Relaxed structures from a DFT study of the reaction Si2H6(g) → SiH3* + SiH3* (dissociative adsorption; SiH3 goes to the Ge atom and SiH3 to the Si atom) at two bonded surface atoms (bare Si and bare Ge) on otherwise H-covered Si(110)

They can include metastable forms and reference structures, such as a clean host or a free molecule. Learned potentials proposed many of the starting structures, and made any amorphous part.

A slab (GeH28Si61), relaxed in r2SCAN+rVV10 with the first 24 atoms held:
90
Lattice="11.5311 0 0 0 10.8716 0 0 0 27.5" pbc="T T F"
H 0 0.499 6
H 3.844 0.499 6
H 7.687 0.499 6
H 1.922 3.578 6
H 5.766 3.578 6
H 9.609 3.578 6
H 0 5.934 6
H 3.844 5.934 6
H 7.687 5.934 6
H 1.922 9.014 6
H 5.766 9.014 6
H 9.609 9.014 6
Si 0 1.359 7.217
Si 3.844 1.359 7.217
Si 7.687 1.359 7.217
Si 1.922 2.718 7.217
Si 5.766 2.718 7.217
Si 9.609 2.718 7.217
Si 0 6.795 7.217
Si 3.844 6.795 7.217
Si 7.687 6.795 7.217
Si 1.922 8.154 7.217
Si 5.766 8.154 7.217
Si 9.609 8.154 7.217
Si 0 -0.001 9.13
Si 3.842 0.003 9.135
Si 1.922 4.074 9.131
Si 5.765 4.083 9.126
Si 9.612 4.079 9.128
Si 0.004 5.436 9.132
Si 3.84 5.436 9.129
Si 7.689 5.435 9.13
Si 1.922 9.515 9.129
Si 5.762 9.514 9.13
Si 9.609 9.513 9.129
Si 7.685 10.869 9.127
Si 0.004 1.357 11.049
Si 7.687 1.358 11.045
Si 5.756 2.706 11.035
Si 9.612 2.713 11.041
Si 3.838 6.801 11.043
Si 7.683 6.797 11.046
Si 9.611 8.15 11.046
Si 5.761 8.155 11.05
Si 3.839 1.344 11.071
Si 1.926 2.717 11.05
Si 0.005 6.798 11.051
Si 1.923 8.168 11.056
Si 5.751 4.104 12.945
Si 7.689 10.846 12.948
Si 0.009 0.006 12.975
Si 3.864 0.049 13.038
Si 1.917 4.053 12.983
Si 9.612 4.077 12.954
Si 0.008 5.431 12.966
Si 3.817 5.441 12.96
Si 7.694 5.433 12.965
Si 1.947 9.537 12.975
Si 5.748 9.514 12.969
Si 9.625 9.509 12.963
Si 5.607 2.448 14.598
Si 7.678 1.37 14.847
Si 0.009 1.387 14.876
Si 1.976 2.67 14.877
Si 9.605 2.714 14.861
Si 0.005 6.801 14.873
Si 3.836 6.809 14.871
Si 7.689 6.807 14.868
Si 5.764 8.144 14.88
Si 9.614 8.144 14.874
Si 1.918 8.157 14.877
Ge 3.777 1.08 15.263
H 5.712 3.698 15.938
H 7.617 0.515 16.073
H 11.512 0.505 16.085
H 1.899 3.582 16.067
H 9.59 3.591 16.072
H 0.006 5.935 16.093
H 3.826 5.924 16.079
H 7.702 5.927 16.081
H 1.912 9.008 16.106
H 5.775 9.004 16.103
H 9.603 9.016 16.089
H 7.518 3.523 17.512
Si 6.048 3.693 17.452
H 5.673 5.069 17.864
H 5.398 0.687 18.308
H 3.423 2.145 18.378
Si 4.879 2.037 18.616
H 5.163 2.357 20.043

A slab (GeH28Si61), relaxed in r2SCAN+rVV10 with the first 24 atoms held:
90
Lattice="11.5311 0 0 0 10.8716 0 0 0 27.5" pbc="T T F"
H 0 0.499 6
H 3.844 0.499 6
H 7.687 0.499 6
H 1.922 3.578 6
H 5.766 3.578 6
H 9.609 3.578 6
H 0 5.934 6
H 3.844 5.934 6
H 7.687 5.934 6
H 1.922 9.014 6
H 5.766 9.014 6
H 9.609 9.014 6
Si 0 1.359 7.217
Si 3.844 1.359 7.217
Si 7.687 1.359 7.217
Si 1.922 2.718 7.217
Si 5.766 2.718 7.217
Si 9.609 2.718 7.217
Si 0 6.795 7.217
Si 3.844 6.795 7.217
Si 7.687 6.795 7.217
Si 1.922 8.154 7.217
Si 5.766 8.154 7.217
Si 9.609 8.154 7.217
Si 3.842 0.004 9.139
Si 1.923 4.072 9.132
Si 5.765 4.083 9.126
Si 9.612 4.081 9.126
Si 0.007 5.437 9.132
Si 3.839 5.436 9.128
Si 7.689 5.436 9.13
Si 1.923 9.515 9.13
Si 5.76 9.514 9.13
Si 9.609 9.513 9.13
Si 0 10.87 9.13
Si 7.685 10.867 9.124
Si 0.004 1.357 11.048
Si 7.687 1.356 11.04
Si 5.756 2.706 11.036
Si 9.611 2.712 11.036
Si 3.836 6.8 11.041
Si 7.681 6.798 11.047
Si 9.613 8.145 11.044
Si 3.841 1.344 11.078
Si 1.926 2.715 11.052
Si 0.01 6.798 11.053
Si 1.926 8.175 11.061
Si 5.758 8.155 11.051
Si 9.609 4.076 12.946
Si 7.692 10.833 12.933
Si 0.007 0.01 12.977
Si 1.916 4.05 12.985
Si 5.748 4.1 12.952
Si 0.007 5.428 12.966
Si 3.814 5.438 12.955
Si 7.691 5.43 12.964
Si 5.747 9.512 12.972
Si 9.63 9.504 12.96
Si 1.951 9.551 12.981
Si 3.875 0.066 13.059
Si 5.612 2.438 14.6
Si 7.675 1.35 14.827
Si 9.592 2.706 14.845
Si 0.005 1.392 14.881
Si 1.973 2.675 14.887
Si 0.003 6.8 14.872
Si 3.826 6.81 14.862
Si 7.688 6.802 14.868
Si 5.761 8.137 14.883
Si 9.613 8.141 14.873
Si 1.913 8.162 14.875
Ge 3.782 1.094 15.31
H 7.621 0.489 16.048
H 9.552 3.596 16.047
H 5.99 3.702 15.987
H 11.5 0.508 16.088
H 1.879 3.594 16.069
H 0.007 5.936 16.093
H 3.794 5.92 16.063
H 7.708 5.923 16.083
H 1.91 9.005 16.109
H 5.772 8.994 16.107
H 9.602 9.014 16.087
Si 5.882 3.886 17.514
H 5.461 5.294 17.703
H 4.803 2.961 17.932
H 8.465 2.122 18.176
H 8.891 4.52 18.312
Si 7.918 3.437 18.58
H 7.602 3.412 20.033

A slab (GeH28Si61), relaxed in r2SCAN+rVV10 with the first 24 atoms held:
90
Lattice="11.5311 0 0 0 10.8716 0 0 0 27.5" pbc="T T F"
H 0 0.499 6
H 3.844 0.499 6
H 7.687 0.499 6
H 1.922 3.578 6
H 5.766 3.578 6
H 9.609 3.578 6
H 0 5.934 6
H 3.844 5.934 6
H 7.687 5.934 6
H 1.922 9.014 6
H 5.766 9.014 6
H 9.609 9.014 6
Si 0 1.359 7.217
Si 3.844 1.359 7.217
Si 7.687 1.359 7.217
Si 1.922 2.718 7.217
Si 5.766 2.718 7.217
Si 9.609 2.718 7.217
Si 0 6.795 7.217
Si 3.844 6.795 7.217
Si 7.687 6.795 7.217
Si 1.922 8.154 7.217
Si 5.766 8.154 7.217
Si 9.609 8.154 7.217
Si 3.843 0.006 9.141
Si 1.923 4.073 9.13
Si 5.764 4.08 9.131
Si 9.612 4.081 9.128
Si 0.006 5.435 9.13
Si 3.84 5.435 9.129
Si 7.687 5.434 9.13
Si 1.924 9.515 9.13
Si 5.76 9.514 9.129
Si 9.609 9.514 9.128
Si 0.001 10.87 9.129
Si 7.684 10.868 9.122
Si 0.004 1.359 11.047
Si 7.689 1.362 11.032
Si 1.927 2.718 11.05
Si 5.756 2.709 11.047
Si 9.613 2.717 11.042
Si 0.008 6.796 11.048
Si 3.838 6.796 11.046
Si 7.68 6.796 11.047
Si 9.612 8.142 11.038
Si 5.757 8.155 11.048
Si 3.839 1.345 11.083
Si 1.925 8.168 11.058
Si 7.696 10.833 12.915
Si 0.004 0.002 12.968
Si 1.914 4.057 12.979
Si 5.752 4.102 12.968
Si 9.61 4.082 12.957
Si 0.006 5.434 12.965
Si 3.818 5.441 12.969
Si 7.692 5.437 12.97
Si 1.945 9.539 12.976
Si 5.746 9.521 12.961
Si 9.628 9.498 12.953
Si 3.858 0.056 13.058
Si 5.632 2.44 14.626
Si 7.695 1.336 14.809
Si -0.001 1.381 14.87
Si 1.956 2.676 14.873
Si 9.595 2.707 14.856
Si 0.005 6.802 14.874
Si 3.841 6.827 14.869
Si 7.688 6.81 14.873
Si 9.615 8.145 14.872
Si 1.915 8.162 14.88
Si 5.771 8.158 14.873
Ge 3.766 1.1 15.285
H 7.67 0.46 16.018
H 6.018 3.517 16.016
H 11.506 0.502 16.08
H 1.833 3.595 16.051
H 9.543 3.561 16.085
H 0.004 5.933 16.091
H 7.686 5.933 16.087
H 3.848 5.956 16.085
H 1.909 9.016 16.107
H 5.779 9.02 16.095
H 9.608 9.024 16.082
H 3.912 3.827 17.157
Si 5.326 3.491 17.415
H 6.054 0.354 17.69
H 6.011 4.646 18.057
Si 5.625 1.465 18.561
H 4.327 1.156 19.208
H 6.643 1.702 19.619
